Relaxed structures from a DFT study of the Si vacancy at the stacking fault on (110) in WSi2 (I4/mmm)

They can include metastable forms and reference structures, such as a clean host or a free molecule. Learned potentials proposed many of the starting structures, and made any amorphous part.

A guest at one site (Si87W44), relaxed in r2SCAN:
131
Lattice="9.0289 0 0 4.4602 7.8503 0 -2.2572 0 24.9182" pbc="T T T"
Si 1.114 0.649 1.173
Si 5.628 0.649 1.173
W 3.372 1.963 1.173
W 7.887 1.963 1.173
Si 5.63 3.277 1.173
Si 10.145 3.277 1.172
Si 3.345 4.574 1.172
Si 7.859 4.574 1.172
W 5.602 5.889 1.173
W 10.117 5.888 1.173
Si 7.861 7.202 1.173
Si 12.375 7.202 1.173
W 0 0.003 3.448
W 4.514 0.002 3.448
W 2.231 3.928 3.447
W 6.745 3.927 3.448
Si 2.259 1.316 3.451
Si 6.772 1.316 3.451
Si 4.487 2.613 3.451
Si 9.001 2.613 3.45
Si 4.49 5.242 3.453
Si 9.003 5.242 3.451
Si 6.717 6.539 3.452
Si 11.231 6.539 3.451
Si 1.114 0.65 5.729
Si 5.626 0.651 5.734
W 3.373 1.967 5.721
W 7.887 1.967 5.722
Si 5.633 3.282 5.726
Si 10.147 3.283 5.725
Si 3.345 4.578 5.725
Si 7.858 4.58 5.729
W 5.604 5.892 5.725
W 10.118 5.892 5.719
Si 7.861 7.206 5.734
Si 12.377 7.207 5.728
W 0.002 0.007 7.996
W 4.515 0.002 7.995
Si 2.259 1.312 8.002
Si 6.77 1.314 8.004
Si 4.481 2.62 8.002
Si 9.003 2.617 7.994
W 2.232 3.934 7.985
W 6.748 3.932 7.997
Si 4.492 5.248 8.007
Si 9.007 5.25 8.007
Si 11.231 6.545 8.004
Si 6.729 6.553 8.038
W 3.366 1.983 10.205
W 7.891 1.959 10.232
Si 7.899 4.569 10.248
W 5.596 5.892 10.247
W 10.133 5.891 10.249
Si 1.179 0.647 10.283
Si 5.626 0.655 10.285
Si 1.089 3.299 10.253
Si 5.596 3.295 10.258
Si 3.379 4.551 10.282
Si 3.313 7.217 10.266
Si 7.832 7.293 10.424
Si 7.925 0.613 12.47
W 1.069 1.99 12.462
W 5.69 2 12.468
Si 3.367 3.147 12.479
Si 7.866 3.282 12.464
Si 5.617 4.573 12.469
Si 10.175 4.565 12.469
W 7.863 5.815 12.453
W 3.364 5.879 12.464
Si 5.698 7.263 12.466
Si 9.925 7.311 12.468
Si 4.483 1.276 14.583
Si -0.007 1.307 14.713
Si 2.239 2.577 14.686
Si 6.734 2.599 14.718
W 4.481 3.928 14.725
W 9.007 3.92 14.737
Si 2.232 5.232 14.711
Si 6.745 5.231 14.713
Si 4.469 6.535 14.702
Si 8.947 6.556 14.679
W 11.236 7.828 14.72
W 6.696 7.835 14.77
Si -1.146 0.639 16.981
Si 3.378 0.647 16.972
W 1.112 1.962 16.994
W 5.626 1.954 16.984
Si 3.372 3.264 16.97
Si 7.885 3.272 16.983
Si 1.086 4.569 16.982
Si 5.597 4.567 16.98
W 3.342 5.88 17.001
W 7.86 5.879 16.997
Si 5.602 7.197 16.965
Si 10.112 7.197 16.969
Si 6.74 2.605 19.248
Si 0 1.309 19.254
Si 4.514 1.309 19.253
Si 2.23 2.607 19.254
W 4.487 3.92 19.266
W 9.001 3.92 19.267
Si 2.229 5.234 19.255
Si 6.744 5.236 19.254
Si 4.46 6.533 19.254
Si 8.974 6.534 19.254
W 6.717 7.847 19.265
W 11.231 7.846 19.266
Si -1.144 0.646 21.532
Si 3.371 0.646 21.532
W 1.114 1.96 21.54
W 5.629 1.96 21.539
Si 3.372 3.273 21.533
Si 7.886 3.273 21.533
Si 1.087 4.571 21.534
Si 5.601 4.571 21.533
W 3.345 5.885 21.54
W 7.859 5.885 21.54
Si 5.603 7.199 21.533
Si 10.117 7.199 21.534
Si 0.001 1.313 23.812
Si 4.515 1.313 23.812
Si 2.229 2.61 23.812
Si 6.743 2.61 23.812
W 4.487 3.924 23.815
W 9.001 3.924 23.815
Si 2.231 5.238 23.812
Si 6.745 5.238 23.812
Si 4.459 6.535 23.812
Si 8.973 6.535 23.812
W 6.717 7.849 23.815
W 11.232 7.849 23.815

A guest at one site (Si87W44), relaxed in r2SCAN:
131
Lattice="9.0289 0 0 4.4602 7.8503 0 -2.2572 0 24.9182" pbc="T T T"
Si 1.117 0.65 1.186
Si 5.632 0.65 1.186
W 3.375 1.963 1.172
W 7.888 1.963 1.171
Si 5.631 3.276 1.186
Si 10.146 3.276 1.187
Si 3.348 4.575 1.185
Si 7.858 4.573 1.192
W 5.604 5.888 1.17
W 10.118 5.888 1.169
Si 7.861 7.202 1.186
Si 12.375 7.201 1.184
W 2.229 3.934 3.444
W 4.46 7.849 3.436
W 8.982 7.843 3.444
Si 2.259 1.314 3.475
Si 6.768 1.315 3.472
Si 4.499 2.617 3.467
Si 9.003 2.609 3.46
W 6.744 3.923 3.451
Si 4.488 5.233 3.471
Si 9.002 5.238 3.46
Si 6.717 6.538 3.461
Si 11.237 6.538 3.46
Si 1.123 0.651 5.741
W 3.346 1.947 5.661
W 7.891 1.956 5.713
Si 10.145 3.276 5.728
Si 7.853 4.567 5.719
W 5.602 5.892 5.711
W 10.127 5.89 5.71
Si 7.86 7.201 5.731
Si 12.378 7.2 5.73
Si 5.606 0.685 5.763
Si 3.365 4.537 5.765
Si 5.589 3.252 5.878
W 0.011 0.008 7.993
Si 2.394 1.382 7.982
Si 6.68 1.401 7.982
Si 9.023 2.589 7.983
W 2.192 3.962 8.005
W 6.812 3.961 8.005
Si 4.531 5.103 7.988
Si 9.007 5.243 7.984
Si 11.254 6.549 7.981
Si 6.705 6.563 7.982
W 8.986 7.781 7.992
Si 5.521 3.244 10.046
Si 1.149 0.646 10.216
Si 5.635 0.673 10.198
Si 1.081 3.281 10.237
Si 3.398 4.539 10.2
Si 7.892 4.562 10.242
Si 3.31 7.213 10.224
Si 7.82 7.216 10.226
W 3.345 1.955 10.301
W 7.893 1.958 10.255
W 5.596 5.901 10.259
W 10.123 5.891 10.26
Si 3.34 3.298 12.449
Si 7.852 3.283 12.448
Si 5.631 4.535 12.403
Si 5.566 7.214 12.449
Si 10.087 7.224 12.441
Si 3.404 0.635 12.454
Si 7.913 0.636 12.451
W 1.106 1.962 12.482
W 5.634 1.965 12.466
Si 10.146 4.561 12.453
W 3.339 5.888 12.468
W 7.859 5.886 12.465
W 2.257 0.001 14.713
W 6.77 0 14.72
Si -0.002 1.314 14.72
Si 4.518 1.316 14.711
Si 2.227 2.614 14.717
Si 6.738 2.613 14.713
W 4.486 3.927 14.718
W 8.999 3.927 14.72
Si 2.231 5.24 14.717
Si 6.741 5.237 14.705
Si 4.457 6.536 14.712
Si 8.971 6.536 14.715
Si -1.147 0.647 16.993
Si 3.368 0.648 16.991
W 1.114 1.962 16.991
W 5.629 1.963 16.991
Si 3.375 3.279 16.99
Si 7.888 3.28 16.992
Si 1.084 4.573 16.993
Si 5.599 4.573 16.991
W 3.344 5.888 16.991
W 7.857 5.889 16.989
Si 5.605 7.203 16.992
Si 10.118 7.204 16.993
W 2.257 0.001 19.266
W 6.771 0 19.266
Si 0.002 1.315 19.269
Si 4.516 1.315 19.268
Si 2.229 2.611 19.269
Si 6.742 2.611 19.269
W 4.487 3.926 19.266
W 9.002 3.925 19.266
Si 2.232 5.24 19.269
Si 6.746 5.24 19.268
Si 4.458 6.536 19.269
Si 8.972 6.536 19.268
Si -1.143 0.649 21.547
Si 3.372 0.649 21.546
W 1.116 1.963 21.541
W 5.63 1.963 21.54
Si 3.374 3.277 21.547
Si 7.888 3.277 21.547
Si 1.087 4.574 21.546
Si 5.602 4.574 21.547
W 3.345 5.888 21.54
W 7.86 5.888 21.54
Si 5.604 7.202 21.547
Si 10.118 7.202 21.546
W 2.258 0 23.815
W 6.772 0 23.815
Si 0.002 1.314 23.825
Si 4.516 1.314 23.824
Si 2.23 2.611 23.826
Si 6.744 2.611 23.826
W 4.488 3.925 23.815
W 9.003 3.925 23.816
Si 2.232 5.239 23.824
Si 6.745 5.239 23.826
Si 4.46 6.536 23.826
Si 8.975 6.536 23.824

A guest at one site (Si87W44), relaxed in r2SCAN:
131
Lattice="9.0289 0 0 4.4602 7.8503 0 -2.2572 0 24.9182" pbc="T T T"
Si 5.629 0.648 1.186
Si 1.124 0.655 1.193
W 3.37 1.962 1.175
W 7.884 1.972 1.167
Si 5.629 3.276 1.187
Si 10.143 3.271 1.198
Si 3.343 4.576 1.186
Si 7.864 4.578 1.186
W 5.608 5.882 1.167
W 10.115 5.888 1.162
Si 7.854 7.204 1.199
Si 12.374 7.202 1.203
Si 4.482 2.609 3.445
W 2.226 3.931 3.437
W 6.751 3.93 3.436
W 4.432 7.835 3.389
W 8.977 7.845 3.437
Si 6.769 1.312 3.457
Si 9.019 2.576 3.492
Si 4.485 5.238 3.457
Si 9.001 5.239 3.46
Si 11.238 6.542 3.471
Si 6.694 6.572 3.492
Si 2.213 1.29 3.601
Si 5.644 0.623 5.712
W 3.439 2.002 5.72
W 7.843 2 5.723
Si 10.186 3.129 5.71
Si 5.636 3.279 5.712
Si 3.328 4.602 5.712
Si 7.878 4.587 5.71
W 5.611 5.831 5.723
W 10.124 5.893 5.722
Si 7.753 7.309 5.709
Si 12.503 7.276 5.714
Si 2.212 1.287 7.821
Si 9.016 2.577 7.934
Si 6.695 6.567 7.935
Si 6.769 1.31 7.967
Si 4.478 2.612 7.978
W 2.226 3.93 8.006
W 6.751 3.93 8.011
Si 4.484 5.235 7.967
Si 9.002 5.237 7.962
Si 11.232 6.54 7.956
W 8.975 7.847 8.006
W 4.427 7.828 8.061
Si 1.164 0.648 10.216
Si 5.659 0.641 10.23
W 3.37 1.961 10.24
W 7.884 1.969 10.249
Si 1.081 3.276 10.214
Si 5.596 3.281 10.228
Si 3.377 4.566 10.227
Si 7.898 4.569 10.23
W 5.612 5.881 10.249
Si 3.305 7.212 10.214
Si 7.821 7.208 10.214
W 10.114 5.887 10.255
Si 3.402 0.638 12.448
Si 7.917 0.638 12.447
Si 3.345 3.282 12.449
Si 10.15 4.56 12.45
Si 5.573 7.216 12.446
W 1.117 1.962 12.469
W 5.629 1.963 12.473
Si 7.858 3.286 12.455
Si 5.634 4.562 12.454
W 3.349 5.888 12.465
W 7.86 5.889 12.47
Si 10.086 7.212 12.456
W 6.772 -0.001 14.719
Si 0.003 1.312 14.721
Si 4.516 1.313 14.723
Si 2.228 2.611 14.721
Si 6.742 2.612 14.723
W 4.487 3.926 14.719
W 9.003 3.926 14.719
Si 2.233 5.238 14.721
Si 6.748 5.238 14.722
Si 4.458 6.537 14.72
Si 8.973 6.537 14.722
W 6.718 7.849 14.719
Si -1.145 0.646 16.999
Si 3.369 0.646 16.999
W 1.115 1.962 16.992
W 5.63 1.963 16.992
Si 3.376 3.278 16.999
Si 7.891 3.278 16.999
Si 1.085 4.572 16.998
Si 5.599 4.572 16.998
W 3.346 5.887 16.992
W 7.86 5.887 16.992
Si 5.606 7.203 16.998
Si 10.121 7.204 16.998
W 2.258 0 19.267
W 6.772 0 19.267
Si 0.002 1.315 19.275
Si 4.517 1.315 19.275
Si 2.229 2.61 19.275
Si 6.743 2.61 19.275
W 4.488 3.925 19.268
W 9.002 3.925 19.267
Si 2.233 5.24 19.275
Si 6.747 5.24 19.274
Si 4.459 6.536 19.274
Si 8.974 6.536 19.275
W 1.116 1.963 21.541
W 5.63 1.963 21.54
W 3.346 5.888 21.54
W 7.86 5.888 21.54
Si -1.142 0.649 21.553
Si 3.372 0.649 21.553
Si 3.373 3.277 21.553
Si 7.888 3.277 21.551
Si 1.088 4.574 21.553
Si 5.602 4.574 21.552
Si 5.604 7.202 21.551
Si 10.119 7.202 21.552
W 2.258 0.001 23.813
W 6.773 0.001 23.814
Si 0 1.314 23.83
Si 4.516 1.314 23.831
Si 2.228 2.61 23.837
Si 6.746 2.612 23.83
W 4.488 3.926 23.811
W 9.003 3.926 23.813
Si 2.231 5.24 23.831
Si 6.745 5.239 23.83
Si 4.461 6.539 23.83
Si 8.976 6.538 23.83

A guest at one site (Si87W44), relaxed in r2SCAN:
131
Lattice="9.0289 0 0 4.4602 7.8503 0 -2.2572 0 24.9182" pbc="T T T"
Si 5.646 0.624 1.169
W 3.439 2.001 1.17
W 7.84 2 1.171
Si 10.183 3.126 1.168
Si 5.634 3.279 1.169
Si 3.331 4.601 1.169
Si 7.882 4.587 1.168
W 5.612 5.829 1.171
W 10.125 5.893 1.171
Si 7.749 7.31 1.168
Si 12.493 7.271 1.169
Si 2.212 1.288 3.276
Si 6.769 1.313 3.424
Si 4.48 2.608 3.437
Si 9.019 2.576 3.39
Si 4.485 5.237 3.424
Si 9.001 5.239 3.421
Si 11.237 6.541 3.414
Si 6.694 6.571 3.389
W 2.226 3.931 3.455
W 6.751 3.93 3.459
W 4.433 7.835 3.501
W 8.977 7.845 3.455
Si 5.627 0.646 5.693
Si 1.122 0.654 5.685
W 3.37 1.962 5.717
W 7.884 1.971 5.723
Si 5.631 3.278 5.693
Si 10.144 3.272 5.68
Si 3.34 4.574 5.693
Si 7.862 4.576 5.693
W 5.607 5.882 5.724
W 10.115 5.887 5.73
Si 7.856 7.205 5.681
Si 12.375 7.203 5.68
W 0.001 0.001 7.992
W 4.514 0.001 7.993
Si 2.258 1.313 7.966
Si 6.773 1.313 7.965
Si 4.483 2.612 7.959
Si 9.003 2.614 7.966
W 2.231 3.925 7.993
W 6.745 3.926 7.995
Si 4.488 5.239 7.965
Si 9.003 5.238 7.968
Si 6.718 6.54 7.966
Si 11.232 6.539 7.967
Si 1.145 0.645 10.235
Si 5.659 0.645 10.234
W 3.372 1.963 10.242
W 7.887 1.963 10.241
Si 1.085 3.281 10.237
Si 5.597 3.281 10.235
Si 3.375 4.57 10.234
Si 7.89 4.57 10.236
W 5.602 5.888 10.241
W 10.116 5.888 10.243
Si 3.315 7.207 10.236
Si 7.83 7.207 10.236
Si 3.402 0.643 12.466
Si 7.916 0.643 12.466
W 1.116 1.962 12.472
W 5.631 1.963 12.471
Si 3.345 3.283 12.466
Si 7.859 3.282 12.466
Si 5.631 4.568 12.465
Si 10.146 4.568 12.466
W 3.346 5.888 12.472
W 7.86 5.888 12.472
Si 5.575 7.207 12.466
Si 10.089 7.208 12.466
W 2.258 0 14.723
W 6.773 0 14.723
Si 0.003 1.313 14.736
Si 4.517 1.313 14.736
Si 2.228 2.612 14.736
Si 6.743 2.612 14.735
W 4.488 3.925 14.724
W 9.003 3.925 14.723
Si 2.233 5.238 14.736
Si 6.747 5.238 14.735
Si 4.458 6.538 14.735
Si 8.973 6.537 14.736
Si -1.144 0.647 17.012
Si 3.369 0.647 17.013
W 1.116 1.962 16.994
W 5.63 1.962 16.994
Si 3.375 3.278 17.013
Si 7.891 3.278 17.011
Si 1.085 4.572 17.013
Si 5.6 4.572 17.011
W 3.346 5.888 16.994
W 7.86 5.887 16.994
Si 5.606 7.203 17.011
Si 10.121 7.203 17.011
W 2.258 0 19.266
W 6.773 0 19.268
Si 0.002 1.314 19.287
Si 4.517 1.314 19.288
Si 2.227 2.609 19.294
Si 6.746 2.611 19.288
W 4.488 3.925 19.265
W 9.003 3.925 19.266
Si 2.232 5.24 19.288
Si 6.746 5.239 19.286
Si 4.461 6.537 19.288
Si 8.975 6.537 19.287
W 1.113 1.961 21.544
W 5.627 1.97 21.536
W 3.351 5.881 21.536
W 7.858 5.886 21.531
Si 3.372 0.647 21.56
Si -1.133 0.654 21.567
Si 3.372 3.276 21.561
Si 7.886 3.27 21.573
Si 1.086 4.575 21.56
Si 5.607 4.576 21.561
Si 5.597 7.203 21.573
Si 10.118 7.201 21.575
Si 4.512 1.312 23.831
Si 2.225 2.608 23.818
W 4.494 3.929 23.802
W 8.998 3.93 23.804
Si 2.228 5.237 23.831
Si 6.743 5.238 23.834
Si 8.981 6.54 23.842
W 6.72 7.844 23.804
W 11.205 7.834 23.758
Si 6.762 2.575 23.866
Si 4.437 6.57 23.866
Si -0.044 1.288 23.976

A guest at one site (Si87W44), relaxed in r2SCAN:
131
Lattice="9.0289 0 0 4.4602 7.8503 0 -2.2572 0 24.9182" pbc="T T T"
Si 5.585 3.251 1.007
Si 1.121 0.653 1.142
Si 5.607 0.683 1.118
Si 3.363 4.539 1.118
Si 12.372 7.201 1.15
W 3.345 1.947 1.228
W 7.889 1.958 1.182
Si 10.141 3.275 1.153
Si 7.854 4.572 1.166
W 5.598 5.893 1.182
W 10.123 5.892 1.185
Si 7.857 7.2 1.153
Si 2.258 1.315 3.409
Si 6.766 1.316 3.411
Si 4.495 2.617 3.416
Si 9 2.61 3.423
W 2.227 3.933 3.449
W 6.742 3.925 3.441
Si 4.486 5.234 3.411
Si 9.002 5.24 3.423
Si 6.714 6.538 3.423
Si 11.235 6.54 3.423
W 8.979 7.845 3.449
W -0.002 0 3.455
Si 1.113 0.649 5.695
Si 5.628 0.65 5.695
W 3.373 1.964 5.719
W 7.887 1.964 5.721
Si 5.632 3.278 5.695
Si 10.147 3.278 5.694
Si 3.345 4.574 5.695
Si 7.855 4.572 5.688
W 5.603 5.888 5.721
W 10.117 5.889 5.722
Si 7.862 7.204 5.694
Si 12.376 7.203 5.696
W 0 0 7.991
W 4.514 0 7.99
Si 2.26 1.313 7.972
Si 6.774 1.313 7.972
Si 4.486 2.614 7.971
Si 9 2.613 7.97
W 2.23 3.925 7.99
W 6.745 3.925 7.99
Si 4.49 5.238 7.972
Si 9.003 5.238 7.971
Si 6.715 6.538 7.971
Si 11.23 6.538 7.972
Si 1.144 0.644 10.241
Si 5.659 0.644 10.241
W 3.373 1.963 10.24
W 7.887 1.963 10.241
Si 1.086 3.282 10.241
Si 5.601 3.282 10.241
Si 3.374 4.569 10.241
Si 7.888 4.569 10.241
W 5.603 5.888 10.241
W 10.116 5.888 10.24
Si 3.316 7.207 10.241
Si 7.83 7.207 10.241
Si 3.402 0.644 12.471
Si 7.917 0.643 12.472
W 1.116 1.963 12.472
W 5.63 1.962 12.472
Si 3.344 3.281 12.472
Si 7.858 3.281 12.472
Si 5.632 4.569 12.472
Si 10.147 4.569 12.471
W 3.346 5.888 12.472
W 7.861 5.888 12.472
Si 5.574 7.206 12.472
Si 10.089 7.206 12.472
W 2.258 0 14.723
W 6.773 0 14.722
Si 0.003 1.312 14.741
Si 4.517 1.312 14.741
Si 2.229 2.613 14.742
Si 6.743 2.612 14.742
W 4.488 3.925 14.723
W 9.003 3.925 14.723
Si 2.233 5.237 14.741
Si 6.746 5.237 14.742
Si 4.459 6.537 14.742
Si 8.973 6.538 14.741
Si -1.143 0.648 17.018
Si 3.372 0.649 17.018
W 1.117 1.963 16.994
W 5.63 1.963 16.992
Si 3.375 3.277 17.018
Si 7.89 3.277 17.018
Si 1.088 4.573 17.018
Si 5.598 4.571 17.025
W 3.346 5.887 16.992
W 7.861 5.888 16.991
Si 5.606 7.203 17.018
Si 10.119 7.202 17.017
Si 0.001 1.313 19.304
Si 4.51 1.315 19.302
Si 2.238 2.616 19.297
Si 6.744 2.609 19.29
W 4.485 3.923 19.272
W 8.999 3.932 19.264
Si 2.23 5.233 19.302
Si 6.745 5.239 19.29
Si 4.457 6.537 19.29
Si 8.978 6.538 19.29
W 6.723 7.844 19.264
W 11.231 7.849 19.258
W 1.088 1.946 21.485
W 5.632 1.957 21.531
Si 5.597 4.571 21.547
W 3.342 5.892 21.531
W 7.866 5.892 21.528
Si -1.136 0.653 21.571
Si 3.35 0.682 21.595
Si 7.885 3.275 21.56
Si 1.106 4.538 21.595
Si 5.6 7.2 21.56
Si 10.116 7.201 21.563
Si 3.328 3.25 21.706
W 6.78 0.005 23.816
Si 0.119 1.383 23.816
Si 4.404 1.422 23.815
Si 6.761 2.587 23.816
W 4.554 3.964 23.816
W 8.955 3.962 23.816
Si 2.27 5.09 23.816
Si 6.75 5.242 23.816
Si 8.997 6.55 23.816
Si 4.447 6.564 23.816
W 6.726 7.792 23.815
